Relaxed point defects in In4Al4S5Se3 (Cc)

Each is one defect in a periodic cell, named by the atoms that it adds and removes. Nearby atoms may have rearranged, and its site needn't be the most stable one. Unless it was free, the lattice is the bulk crystal's, which may come from another functional.

One interstitial Se atom (Al16In16S20Se13, charge -2), relaxed in r2SCAN:
65
Lattice="0 -10.414 0 -10.5558 0 -0.0003 2.3369 0 -15.6586" pbc="T T T"
Se -3.761 -1.995 -14.831
Se -0.814 -4.307 -14.656
Se 1.711 -7.104 -14.614
Se -6.195 -9.533 -14.427
In -0.69 -9.45 -13.861
In -6.007 -4.278 -13.885
In 1.267 -2.007 -13.941
In -4.062 -7.375 -13.767
Al -2.38 -3.152 -13.276
Al 0.443 -5.695 -13.189
Al -4.818 -0.609 -13.182
Al -7.645 -8.325 -12.955
S -1.013 -6.975 -12.07
S -3.319 -9.805 -12.038
S -3.706 -4.414 -11.972
S -6.255 -1.893 -12.022
S -0.995 -1.924 -12.043
S 1.675 -4.377 -11.825
S 1.488 -9.572 -11.705
S -6.306 -7.049 -11.702
Al -4.961 -3.089 -10.614
Al 0.231 -8.083 -10.541
Al -7.549 -5.636 -10.46
Al -1.852 -0.589 -10.386
In -0.536 -3.959 -9.953
In -2.877 -6.153 -9.766
In -4.905 -9.15 -9.696
In -7.625 -0.615 -9.532
S -1.5 -8.943 -9.347
S -6.225 -4.313 -9.243
Se -3.643 -1.689 -9.169
Se -9.033 -6.839 -8.99
Se 0.159 -1.412 -9.025
In -0.255 -8.688 -6.739
Se -4.874 -8.614 -6.507
In -1.195 -1.476 -6.519
Se -2.038 -6.213 -6.447
Se 0.667 -3.726 -6.431
Se -7.188 -1.124 -6.383
In -4.259 -2.72 -6.065
In -7.083 -6.35 -5.806
Al -6.068 -9.995 -4.989
Al -3.496 -7.425 -4.995
Al -8.627 -2.352 -4.955
Al -0.71 -4.933 -4.932
S 0.499 -0.929 -3.936
S -7.402 -8.618 -3.817
S -4.798 -6.035 -3.773
S -2.089 -3.592 -3.773
S -2.099 -8.638 -3.733
S -4.738 -0.871 -3.724
S -9.988 -6.196 -3.615
S -7.333 -3.478 -3.513
Al -0.805 -2.185 -2.591
Al -3.39 -9.975 -2.495
Al -6.068 -7.378 -2.469
Al -8.71 -4.839 -2.375
In -4.446 -3.2 -1.852
In -9.654 -8.529 -1.816
In -2.401 -6.339 -1.724
In -7.959 -1.133 -1.682
S -2.155 -0.974 -1.263
S -7.487 -6.256 -1.124
Se -4.671 -8.612 -0.977
Se -10.006 -3.365 -0.979

One interstitial Se atom (Al16In16S20Se13, charge -1, atomic moments summing to 0.7 μB), loosely relaxed in r2SCAN:
65
Lattice="0 -10.414 0 -10.5558 0 -0.0003 2.3369 0 -15.6586" pbc="T T T"
Se -3.834 -1.992 -14.71
Se 1.713 -7.07 -14.581
Se -0.791 -4.258 -14.603
Se -6.234 -9.599 -14.383
In 1.181 -1.925 -14.085
In -0.733 -9.239 -13.917
In -6.058 -4.217 -13.832
In -4.08 -7.441 -13.668
Al -2.384 -3.129 -13.21
Al 0.48 -5.646 -13.135
Al -4.899 -0.637 -13.053
Al -7.64 -8.323 -12.947
S -1.018 -6.884 -12.021
S -0.969 -1.9 -11.995
S -3.423 -9.835 -11.856
S -3.728 -4.395 -11.922
S 1.405 -9.548 -11.75
S -6.318 -1.823 -11.753
S -8.781 -4.417 -11.735
S -6.252 -7.198 -11.606
Al 0.178 -8.056 -10.52
Al -4.953 -3.113 -10.509
Al -7.473 -5.736 -10.395
Al -1.767 -0.592 -10.307
In -0.369 -3.889 -9.934
In -4.998 -9.635 -9.607
In -2.817 -6.01 -9.642
In -7.843 -0.17 -9.592
S -1.52 -8.94 -9.314
S -6.129 -4.443 -9.151
Se -3.557 -1.743 -9.052
Se -8.955 -6.989 -8.953
Se 0.336 -1.353 -8.98
In -0.213 -8.716 -6.695
Se -4.9 -8.567 -6.647
Se -1.993 -6.22 -6.486
Se 0.67 -3.743 -6.48
Se -7.201 -1.122 -6.516
In -1.253 -1.459 -6.332
In -4.756 -3.001 -6.099
In -7.123 -6.284 -5.866
Al -6.064 -9.982 -5.115
Al -3.487 -7.432 -5.093
Al -0.696 -4.934 -4.963
Al -8.627 -2.35 -5.035
S 0.545 -0.911 -3.975
S -7.389 -8.606 -3.922
S -2.068 -3.528 -3.864
S -4.75 -0.881 -3.856
S -2.115 -8.661 -3.816
S -4.772 -6.045 -3.848
S -9.998 -6.188 -3.619
S -7.308 -3.481 -3.616
Al -3.412 -10.005 -2.592
Al -6.065 -7.376 -2.551
Al -0.762 -2.177 -2.632
Al -8.679 -4.827 -2.429
In -4.366 -3.216 -1.926
In -9.555 -8.492 -1.835
In -2.424 -6.399 -1.806
In -7.841 -1.106 -1.743
S -2.165 -0.985 -1.332
S -7.457 -6.248 -1.176
Se -4.692 -8.653 -1.074
Se -9.941 -3.325 -1.029

One interstitial Se atom (Al16In16S20Se13, charge -3, atomic moments summing to 0.4 μB), loosely relaxed in r2SCAN:
65
Lattice="0 -10.414 0 -10.5558 0 -0.0003 2.3369 0 -15.6586" pbc="T T T"
Se -3.749 -1.991 -14.82
Se -0.788 -4.284 -14.672
Se 1.72 -7.099 -14.64
Se -6.177 -9.548 -14.451
In -0.718 -9.449 -13.873
In -5.966 -4.286 -13.866
In 1.28 -1.986 -13.932
In -4.037 -7.389 -13.783
Al -2.352 -3.14 -13.279
Al 0.469 -5.679 -13.211
Al -4.8 -0.599 -13.176
Al -7.627 -8.325 -12.996
S -3.295 -9.776 -12.059
S -0.992 -6.933 -12.075
S -0.968 -1.902 -12.058
S -3.652 -4.403 -11.956
S -6.235 -1.87 -12.004
S 1.73 -4.355 -11.879
S -6.258 -7.064 -11.766
S 1.5 -9.562 -11.743
Al 0.26 -8.057 -10.571
Al -4.915 -3.063 -10.622
Al -7.483 -5.627 -10.534
Al -1.802 -0.562 -10.394
In -0.474 -3.936 -9.927
In -2.836 -6.149 -9.684
In -4.825 -9.135 -9.65
In -7.641 -0.485 -9.521
S -1.428 -8.93 -9.342
S -6.159 -4.338 -9.287
Se -3.623 -1.627 -9.191
Se -8.95 -6.82 -9.072
Se 0.194 -1.399 -9.036
In 0.022 -8.929 -6.66
Se -4.924 -8.612 -6.499
In -1.346 -1.305 -6.536
Se -2.062 -6.207 -6.411
Se 0.584 -3.672 -6.408
Se -7.391 -1.001 -6.388
In -3.947 -3.007 -6.026
In -7.275 -6.428 -5.884
Al -6.108 -10.026 -5.001
Al -3.52 -7.438 -4.996
Al -0.735 -4.931 -4.917
Al -8.729 -2.295 -4.944
S -7.416 -8.652 -3.777
S -4.749 -0.915 -3.781
S 0.432 -0.92 -3.811
S -2.143 -8.662 -3.715
S -4.813 -6.058 -3.75
S -2.116 -3.668 -3.659
S -9.993 -6.188 -3.604
S -7.394 -3.445 -3.543
Al -3.449 -10.014 -2.508
Al -6.093 -7.384 -2.463
Al -0.857 -2.207 -2.508
Al -8.727 -4.816 -2.372
In -9.693 -8.518 -1.853
In -4.582 -3.224 -1.909
In -2.46 -6.391 -1.738
In -7.972 -1.129 -1.7
S -2.248 -1.001 -1.226
S -7.485 -6.219 -1.125
Se -4.734 -8.667 -0.975
Se -10.008 -3.372 -0.925

One interstitial Al atom (Al17In16S20Se12, charge +3), relaxed in r2SCAN:
65
Lattice="0 -10.414 0 -10.5558 0 -0.0003 2.3369 0 -15.6586" pbc="T T T"
Se 1.598 -7.09 -14.621
Se -6.118 -9.522 -14.468
Se -0.937 -4.304 -14.453
Se -3.609 -1.783 -14.478
In -0.521 -9.435 -14.321
In -4.014 -7.194 -14.319
In 1.224 -2.156 -14.127
In -5.676 -4.013 -13.986
Al -7.601 -8.287 -13.136
Al 0.336 -5.773 -13.084
Al -2.315 -3.054 -12.946
Al -4.905 -0.495 -12.948
S -1.006 -7.148 -11.905
S -6.278 -1.883 -11.817
S -3.565 -4.441 -11.661
S 1.55 -4.417 -11.742
S -8.727 -9.65 -11.616
S -6.314 -7.116 -11.599
S -0.956 -1.849 -11.602
S -3.748 -9.593 -11.511
Al 0.242 -8.361 -10.529
Al -7.614 -5.593 -10.48
Al -4.972 -3.144 -10.492
Al -2.251 -0.462 -10.434
Al -7.282 -8.634 -10.152
In -0.967 -4.249 -9.834
In -3.099 -7.036 -9.687
In -8.517 -2.112 -9.558
S -6.385 -4.289 -9.166
In -5.366 -10.124 -9.069
S -1.052 -9.5 -9.137
Se -8.796 -7.16 -8.987
Se -3.7 -1.756 -8.891
Se -4.848 -8.469 -6.794
Se -1.888 -6.119 -6.658
Se 0.519 -3.297 -6.741
Se -7.196 -0.909 -6.649
In 0.169 -8.385 -5.955
In -1.575 -1.054 -5.984
In -7.178 -6.083 -5.887
In -4.983 -3.154 -5.866
Al -3.371 -7.312 -5.254
Al -6.004 -9.859 -5.201
Al -0.687 -4.664 -5.198
Al -8.671 -2.124 -5.193
S -7.313 -8.499 -3.982
S -4.683 -5.957 -4.003
S -2.013 -3.293 -3.983
S -2.053 -8.523 -3.886
S -9.942 -5.967 -3.899
S -7.319 -3.342 -3.856
S -4.684 -0.752 -3.944
S -9.921 -0.722 -3.925
Al -3.353 -9.895 -2.661
Al -5.964 -7.254 -2.669
Al -8.644 -4.671 -2.59
Al -0.672 -2.053 -2.639
In -9.546 -8.303 -1.938
In -2.372 -6.169 -1.933
In -4.284 -3.035 -1.871
In -7.638 -1.037 -1.827
S -7.375 -6.083 -1.353
S -2.129 -0.867 -1.365
Se -4.591 -8.495 -1.124
Se -9.88 -3.272 -1.077

One interstitial Al atom (Al17In16S20Se12, charge +2, atomic moments summing to 0.5 μB), loosely relaxed in r2SCAN:
65
Lattice="0 -10.414 0 -10.5558 0 -0.0003 2.3369 0 -15.6586" pbc="T T T"
Se 1.591 -7.109 -14.668
Se -6.134 -9.536 -14.578
Se -3.67 -1.969 -14.642
Se -0.915 -4.357 -14.533
In -0.624 -9.433 -14.169
In -4.012 -7.261 -14.153
In 1.245 -2.158 -14.057
In -5.732 -4.147 -14.023
Al -7.595 -8.31 -13.202
Al 0.358 -5.777 -13.12
Al -4.901 -0.583 -13.137
Al -2.328 -3.133 -13.049
S -0.982 -7.17 -11.968
S -6.276 -1.915 -11.959
S -3.562 -9.662 -11.932
S 1.534 -4.429 -11.757
S -8.716 -9.676 -11.707
S -6.322 -7.125 -11.691
S -3.565 -4.466 -11.71
S -0.934 -1.925 -11.745
Al 0.298 -8.364 -10.601
Al -4.964 -3.111 -10.582
Al -2.217 -0.495 -10.624
Al -7.603 -5.614 -10.536
Al -7.214 -8.726 -10.208
In -1.103 -4.281 -9.834
In -2.97 -7.19 -9.506
In -8.366 -2.038 -9.506
In -4.935 -9.606 -9.257
S -1.015 -9.559 -9.272
S -6.358 -4.285 -9.244
Se -3.705 -1.656 -9.06
Se -8.748 -7.21 -9.045
Se 0.501 -3.266 -6.7
Se -4.878 -8.428 -6.577
Se -1.946 -6.114 -6.564
Se -7.214 -0.875 -6.559
In -1.597 -1.076 -5.981
In 0.119 -8.367 -5.872
In -5.055 -3.052 -5.871
In -7.084 -6.15 -5.847
Al -0.697 -4.64 -5.16
Al -6.041 -9.853 -5.068
Al -3.414 -7.262 -5.095
Al -8.692 -2.09 -5.138
S -2.031 -3.269 -3.961
S -7.357 -8.482 -3.868
S -9.948 -5.95 -3.883
S -4.723 -5.89 -3.864
S -9.973 -0.702 -3.883
S -2.066 -8.496 -3.777
S -7.34 -3.315 -3.803
S -4.711 -0.748 -3.826
Al -3.364 -9.884 -2.565
Al -6.009 -7.223 -2.567
Al -8.654 -4.668 -2.56
Al -0.714 -2.034 -2.594
In -9.625 -8.259 -1.878
In -2.391 -6.136 -1.824
In -4.307 -3.055 -1.841
In -7.688 -1.014 -1.797
S -7.432 -6.06 -1.269
S -2.145 -0.867 -1.288
Se -9.915 -3.282 -1.059
Se -4.603 -8.462 -1.045

One interstitial In atom (Al16In17S20Se12, charge +3), loosely relaxed in r2SCAN:
65
Lattice="0 -10.414 0 -10.5558 0 -0.0003 2.3369 0 -15.6586" pbc="T T T"
Se -3.644 -1.945 -14.625
Se -6.141 -9.547 -14.488
Se 1.69 -7.127 -14.531
Se -0.816 -4.364 -14.515
In -4.013 -7.325 -14.058
In -5.827 -4.226 -14.126
In 1.327 -2.124 -14.124
In -0.392 -9.364 -13.99
Al -2.28 -3.139 -13.123
Al -4.864 -0.579 -13.11
Al -7.542 -8.342 -12.969
Al 0.428 -5.761 -13.03
S -0.92 -7.132 -11.851
S -6.205 -1.929 -11.895
S -3.628 -9.655 -11.777
S -8.781 -9.716 -11.669
S -3.458 -4.506 -11.694
S 1.698 -4.431 -11.746
S -0.952 -1.914 -11.694
S -6.192 -7.136 -11.621
Al 0.355 -8.415 -10.519
Al -7.479 -5.683 -10.513
Al -4.93 -3.175 -10.538
Al -2.253 -0.461 -10.506
In -1.672 -3.725 -9.981
In -6.198 -9.628 -9.849
In -3.195 -7.395 -9.786
In -8.417 -2.061 -9.815
S -1.06 -9.531 -9.186
S -6.301 -4.308 -9.193
Se -3.473 -1.955 -9.008
Se -8.834 -7.073 -8.939
In -0.063 -5.285 -8.32
Se -4.661 -8.584 -6.712
Se 0.421 -3.263 -6.615
Se -7.171 -0.93 -6.603
Se -2.039 -5.893 -6.542
In -6.701 -6.307 -6.003
In -5.096 -3.198 -5.944
In -2.111 -0.815 -5.807
In 0.592 -8.548 -5.576
Al -5.932 -9.901 -5.166
Al -3.339 -7.413 -5.141
Al -8.583 -2.116 -5.127
Al -0.757 -4.602 -4.984
S -7.256 -8.506 -3.977
S -4.594 -5.987 -3.905
S -9.92 -0.756 -3.92
S -1.973 -8.613 -3.836
S 0.569 -5.966 -3.818
S -7.272 -3.359 -3.808
S -2.063 -3.254 -3.795
S -4.626 -0.765 -3.849
Al -5.936 -7.268 -2.6
Al -8.607 -4.698 -2.579
Al -3.325 -9.886 -2.527
Al -0.673 -2.005 -2.548
In -4.299 -3.051 -1.788
In -7.648 -0.978 -1.811
In -2.337 -6.238 -1.75
In -9.509 -8.235 -1.645
S -7.378 -6.099 -1.304
S -2.073 -0.829 -1.235
Se -9.803 -3.25 -1.053
Se -4.591 -8.496 -1.047

One interstitial In atom (Al16In17S20Se12, charge +1), relaxed in r2SCAN:
65
Lattice="0 -10.414 0 -10.5558 0 -0.0003 2.3369 0 -15.6586" pbc="T T T"
Se -6.061 -9.475 -14.57
Se 1.703 -7.08 -14.643
Se -0.806 -4.292 -14.562
Se -3.578 -1.88 -14.633
In -0.471 -9.363 -13.964
In -3.96 -7.212 -13.999
In -5.747 -4.148 -13.963
In 1.31 -2.027 -14.036
Al -7.506 -8.285 -13.095
Al 0.472 -5.702 -13.132
Al -2.24 -3.092 -13.082
Al -4.807 -0.484 -13.135
S -0.87 -7.074 -11.957
S -6.165 -1.844 -11.96
S -3.488 -9.567 -11.906
S -8.763 -4.372 -11.898
S -8.759 -9.671 -11.824
S -6.156 -7.066 -11.753
S -3.504 -4.454 -11.797
S -0.872 -1.864 -11.774
Al 0.441 -8.33 -10.616
Al -7.466 -5.649 -10.591
Al -4.84 -3.069 -10.608
Al -2.187 -0.449 -10.613
In -3.057 -7.299 -9.876
In -8.483 -2.109 -9.919
In -6.499 -9.323 -9.786
In -1.316 -4.012 -9.689
S -0.991 -9.471 -9.316
S -6.28 -4.22 -9.309
Se -8.741 -7.066 -9.127
Se -3.478 -1.8 -9.118
Se -4.733 -8.371 -6.65
Se -1.79 -6.023 -6.561
Se 0.482 -3.136 -6.635
Se -7.161 -0.848 -6.565
In 0.912 -7.516 -6.257
In -5.585 -3.423 -6.283
In -6.746 -6.321 -5.988
In -0.86 -9.99 -5.942
In -2.982 -1.748 -5.919
Al -5.928 -9.799 -5.118
Al -3.298 -7.195 -5.115
Al -0.647 -4.526 -5.089
Al -8.694 -1.982 -5.107
S -7.224 -8.417 -3.9
S -4.629 -5.83 -3.896
S -1.993 -8.46 -3.774
S -9.937 -5.856 -3.786
S -2.007 -3.297 -3.772
S -7.289 -3.196 -3.816
S -4.636 -0.659 -3.797
S -9.908 -0.582 -3.794
Al -5.905 -7.148 -2.57
Al -8.563 -4.57 -2.565
Al -3.314 -9.784 -2.514
Al -0.68 -1.936 -2.548
In -9.497 -8.147 -1.784
In -4.351 -2.951 -1.759
In -2.316 -6.104 -1.709
In -7.621 -0.949 -1.715
S -7.326 -5.956 -1.295
S -2.115 -0.793 -1.248
Se -9.789 -3.142 -1.054
Se -4.539 -8.364 -1.028

One interstitial In atom (Al16In17S20Se12, charge +2, atomic moments summing to 0.7 μB), relaxed in r2SCAN:
65
Lattice="0 -10.414 0 -10.5558 0 -0.0003 2.3369 0 -15.6586" pbc="T T T"
Se 1.714 -7.055 -14.584
Se -3.585 -1.878 -14.601
Se -6.065 -9.457 -14.508
Se -0.775 -4.284 -14.496
In -0.459 -9.323 -13.902
In -3.975 -7.235 -13.936
In -5.77 -4.14 -13.898
In 1.33 -2.038 -13.939
Al 0.494 -5.699 -13.052
Al -4.801 -0.482 -13.092
Al -7.515 -8.268 -13.029
Al -2.24 -3.083 -13.046
S -0.834 -7.068 -11.854
S -6.141 -1.833 -11.882
S -8.761 -9.668 -11.765
S -3.493 -9.569 -11.838
S -8.775 -4.379 -11.765
S -3.513 -4.44 -11.763
S -0.872 -1.832 -11.751
S -6.173 -7.051 -11.666
Al 0.462 -8.341 -10.517
Al -7.46 -5.642 -10.465
Al -4.819 -3.066 -10.533
Al -2.167 -0.432 -10.545
In -3.1 -7.258 -9.863
In -6.381 -9.422 -9.784
In -8.486 -2.049 -9.838
In -1.232 -4.036 -9.71
S -0.986 -9.463 -9.224
S -6.26 -4.195 -9.208
Se -8.696 -7.123 -8.962
Se -3.424 -1.814 -9.045
Se -4.661 -8.417 -6.713
Se -1.852 -5.972 -6.653
Se 0.461 -3.047 -6.721
Se -7.149 -0.844 -6.652
In 0.502 -7.605 -6.42
In -5.593 -3.351 -6.311
In -6.636 -6.301 -6.032
In -0.936 -10.13 -5.884
In -3.056 -1.742 -5.882
Al -5.923 -9.791 -5.202
Al -3.289 -7.204 -5.16
Al -0.636 -4.49 -5.204
Al -8.673 -1.964 -5.177
S -7.248 -8.366 -4.07
S -9.864 -5.877 -4.039
S -4.593 -5.831 -3.935
S -2.011 -3.29 -3.873
S -7.265 -3.183 -3.899
S -4.648 -0.656 -3.856
S -9.906 -0.576 -3.859
S -1.966 -8.465 -3.835
Al -5.92 -7.161 -2.667
Al -8.55 -4.601 -2.71
Al -3.306 -9.78 -2.574
Al -0.68 -1.948 -2.616
In -9.484 -8.094 -1.787
In -2.408 -6.138 -1.668
In -4.288 -2.917 -1.672
In -7.657 -1.023 -1.679
S -7.347 -5.973 -1.396
S -2.104 -0.793 -1.311
Se -9.815 -3.231 -1.178
Se -4.574 -8.382 -1.109

S in place of one Al atom (Al15In16S21Se12, charge +3), loosely relaxed in r2SCAN:
64
Lattice="0 -10.414 0 -10.5558 0 -0.0003 2.3369 0 -15.6586" pbc="T T T"
Se -3.497 -1.75 -14.552
Se 1.433 -7.256 -14.486
Se -6.165 -9.403 -14.419
Se -0.777 -4.269 -14.375
In -4.068 -7.176 -14.271
In 1.082 -1.753 -14.255
In -5.63 -4.064 -14.137
In -0.718 -9.316 -13.531
Al -4.855 -0.451 -13.071
Al 0.413 -5.758 -12.959
Al -2.269 -3.045 -12.963
Al -7.69 -8.34 -12.935
S -8.526 -4.332 -12.123
S -6.267 -1.831 -11.975
S -6.286 -6.867 -11.808
S -3.578 -4.452 -11.787
S -3.644 -9.564 -11.694
S 1.637 -9.585 -11.512
S -0.994 -1.845 -11.531
S -0.732 -6.861 -11.378
S -7.596 -5.623 -10.763
Al -4.976 -3.103 -10.675
Al -2.396 -0.489 -10.383
Al 0.366 -8.352 -10.062
In -8.862 -1.757 -10.014
In -3.186 -7.311 -9.659
In -6.137 -9.871 -9.52
S -6.458 -4.484 -9.489
In -1.634 -4.101 -9.513
S -1.27 -9.528 -9.026
Se -3.836 -1.864 -8.979
Se -8.649 -7.857 -8.319
Se -4.672 -8.623 -6.656
Se 0.605 -3.539 -6.709
Se -1.932 -6.171 -6.642
In -8.916 -5.987 -6.592
Se -7.133 -1.061 -6.627
In -4.992 -3.17 -5.956
In -1.734 -0.59 -5.931
In -6.335 -6.617 -5.828
Al -5.97 -10.032 -5.156
Al -8.601 -2.22 -5.165
Al -3.19 -7.446 -5.13
Al -0.879 -4.707 -5.148
S -9.923 -6.051 -4.081
S -7.259 -8.562 -4.025
S 0.593 -0.855 -3.99
S -4.623 -6.09 -3.935
S -2.129 -3.355 -3.949
S -4.658 -0.873 -3.859
S -1.95 -8.744 -3.813
S -7.261 -3.417 -3.817
Al -8.608 -4.801 -2.669
Al -0.701 -2.179 -2.674
Al -3.354 -9.98 -2.56
Al -5.944 -7.398 -2.584
In -9.673 -8.555 -2.157
In -4.302 -3.166 -1.774
In -7.769 -1.206 -1.741
In -2.382 -6.364 -1.533
S -7.394 -6.192 -1.378
S -2.093 -0.99 -1.333
Se -9.932 -3.478 -1.155
Se -4.57 -8.57 -1.039

S in place of one Al atom (Al15In16S21Se12, charge +1), loosely relaxed in r2SCAN:
64
Lattice="0 -10.414 0 -10.5558 0 -0.0003 2.3369 0 -15.6586" pbc="T T T"
Se -3.667 -1.832 -14.656
Se -0.549 -4.097 -14.546
Se -6.165 -9.603 -14.397
Se 1.675 -6.945 -14.195
In -5.607 -4.29 -13.978
In 1.302 -1.796 -13.928
In -0.546 -9.365 -13.624
In -3.848 -7.5 -13.598
Al -2.212 -2.995 -13.226
Al -4.883 -0.638 -13.002
Al -7.503 -8.399 -12.861
S 1.078 -5.876 -12.299
S -8.104 -4.275 -12.071
S -3.364 -4.5 -11.916
S -0.849 -1.88 -11.791
S -1.124 -7.508 -11.676
S -6.085 -2.033 -11.707
S -8.79 -9.756 -11.586
S -3.605 -9.827 -11.614
S -6.062 -7.268 -11.548
Al -7.358 -5.763 -10.505
Al -4.686 -3.313 -10.481
Al 0.38 -8.453 -10.35
Al -2.145 -0.649 -10.41
In -1.094 -4.306 -9.968
In -3.069 -7.521 -9.7
In -8.325 -2.262 -9.722
In -6.513 -9.468 -9.587
S -6.085 -4.484 -9.139
S -0.921 -9.768 -9.005
Se -8.795 -6.988 -8.956
Se -3.224 -2.21 -8.946
Se -4.956 -8.4 -6.763
Se 0.249 -3.136 -6.662
Se -7.329 -0.87 -6.658
Se -2.179 -5.867 -6.626
In -7.016 -6.042 -6.513
In -1.733 -0.841 -6.393
In 0.132 -7.977 -6.16
In -5.159 -3.003 -5.93
Al -3.613 -7.165 -5.273
Al -6.165 -9.774 -5.231
Al -8.837 -1.987 -5.189
Al -0.949 -4.497 -5.114
S -7.527 -8.405 -4.056
S 0.527 -0.489 -3.999
S -2.29 -8.447 -3.907
S 0.337 -5.896 -3.922
S -4.975 -0.713 -3.872
S -4.775 -5.825 -3.847
S -7.53 -3.226 -3.829
S -2.224 -3.164 -3.749
Al -3.545 -9.923 -2.666
Al -6.239 -7.151 -2.731
Al -8.82 -4.654 -2.696
Al -0.799 -1.701 -2.713
In -2.946 -6.73 -2.085
In -7.353 -0.846 -1.985
In -9.646 -8.268 -1.873
S -7.632 -6.037 -1.381
In -2.037 -4.271 -1.305
S -2.114 -0.56 -1.339
Se -4.814 -8.437 -1.19
Se -10.141 -3.217 -1.181

S in place of one In atom (Al16In15S21Se12, charge +3), loosely relaxed in r2SCAN:
64
Lattice="0 -10.414 0 -10.5558 0 -0.0003 2.3369 0 -15.6586" pbc="T T T"
In 1.288 -1.979 -14.49
Se -3.49 -1.845 -14.545
Se -6.047 -9.598 -14.373
Se -0.799 -4.49 -14.436
In -3.768 -7.379 -14.22
Se 1.497 -7.302 -14.196
In -5.817 -3.933 -14.011
S 0.395 -9.124 -13.502
Al -2.22 -3.164 -13.089
Al -4.67 -0.529 -12.931
Al -7.267 -8.364 -12.814
Al 0.448 -5.563 -12.751
S -3.566 -4.529 -11.787
S -8.499 -4.428 -11.765
S -3.249 -9.753 -11.675
S 1.486 -9.482 -11.748
S -6.059 -1.837 -11.743
S -6.016 -7.148 -11.509
S -0.76 -2.224 -11.545
S -0.877 -6.489 -11.118
Al -4.859 -3.191 -10.454
Al -7.359 -5.76 -10.356
Al -1.997 -0.66 -10.4
Al 0.354 -8.165 -10.119
In -1.677 -4.194 -10.066
In -8.354 -2.23 -9.653
In -3.494 -7.691 -9.593
In -6.718 -9.509 -9.113
S -6.21 -4.305 -9.076
S -0.919 -9.633 -9.047
Se -3.151 -2.291 -8.902
Se -8.572 -7.143 -8.757
Se 0.359 -3.189 -6.91
Se -4.856 -8.535 -6.779
Se -1.998 -6.077 -6.806
Se -7.228 -0.903 -6.671
In 0.098 -8.381 -6.023
In -7.105 -6.111 -5.952
In -1.806 -0.98 -5.993
In -5.09 -3.212 -5.924
Al -0.756 -4.634 -5.358
Al -3.476 -7.245 -5.308
Al -8.795 -2.084 -5.315
Al -6.038 -9.88 -5.192
S 0.595 -5.944 -4.108
S -2.081 -3.313 -4.084
S -7.36 -8.472 -4.028
S -2.139 -8.484 -3.959
S -4.7 -5.893 -3.97
S -7.428 -3.278 -3.957
S 0.533 -0.7 -4.009
S -4.749 -0.76 -3.894
Al -3.412 -9.851 -2.666
Al -6.016 -7.233 -2.683
Al -8.694 -4.684 -2.727
Al -0.756 -2.061 -2.747
In -9.605 -8.209 -2.075
In -4.282 -3.052 -1.956
In -7.733 -1.023 -1.957
In -2.453 -6.274 -1.948
S -7.477 -6.061 -1.419
S -2.158 -0.875 -1.427
Se -9.976 -3.323 -1.208
Se -4.621 -8.438 -1.149

S in place of one In atom (Al16In15S21Se12, charge +1), loosely relaxed in r2SCAN:
64
Lattice="0 -10.414 0 -10.5558 0 -0.0003 2.3369 0 -15.6586" pbc="T T T"
S -5.617 -8.213 -15.289
Se -3.659 -1.837 -14.577
Se 1.467 -7.185 -14.491
Se -0.867 -4.309 -14.43
Se -6.627 -9.939 -14.283
In -5.881 -4.815 -13.76
In -0.856 -9.379 -13.689
In 1.168 -2.11 -13.666
Al 0.318 -5.782 -12.968
Al -2.369 -3.108 -13.024
Al -7.834 -8.34 -12.872
Al -4.889 -0.645 -12.937
S -3.611 -9.658 -11.761
S -3.594 -4.538 -11.76
S -6.332 -7.121 -11.726
S -0.991 -7.094 -11.671
S 1.634 -4.47 -11.68
S -6.224 -1.991 -11.742
S 1.568 -9.738 -11.551
S -1.03 -1.906 -11.638
Al -7.601 -5.786 -10.418
Al -4.88 -3.238 -10.443
Al -2.337 -0.519 -10.415
Al 0.292 -8.358 -10.301
In -3.398 -7.35 -9.907
In -1.249 -4.255 -9.696
In -8.391 -2.151 -9.683
In -6.61 -9.343 -9.616
S -6.312 -4.426 -9.153
S -1.198 -9.519 -9.076
Se -3.525 -1.974 -8.906
Se -8.793 -7.145 -8.838
Se -4.783 -8.29 -6.692
Se -1.737 -6.06 -6.677
Se 0.602 -3.136 -6.731
Se -7.229 -0.632 -6.563
In -6.7 -5.93 -6.3
In -1.608 -0.909 -6.318
In -5.015 -2.773 -6.136
In 0.332 -8.217 -5.939
Al -3.27 -7.163 -5.231
Al -0.584 -4.56 -5.228
Al -8.665 -1.908 -5.184
Al -5.932 -9.658 -5.114
S -4.453 -5.678 -4.015
S -1.968 -3.241 -4.028
S -1.959 -8.433 -3.901
S -9.907 -5.906 -3.891
S -4.638 -0.647 -3.941
S -7.322 -3.142 -3.797
S -7.172 -8.34 -3.727
S -9.845 -0.604 -3.746
Al -3.225 -9.837 -2.7
Al -5.754 -6.873 -2.688
Al -0.742 -1.974 -2.666
Al -8.532 -4.697 -2.623
In -1.793 -6.066 -2.022
In -8.059 -1.5 -1.923
In -4.236 -3.066 -1.753
In -6.839 -9.54 -1.374
S -7.011 -5.649 -1.317
S -2.109 -0.817 -1.334
Se -4.477 -8.371 -1.198
Se -9.867 -3.266 -1.116
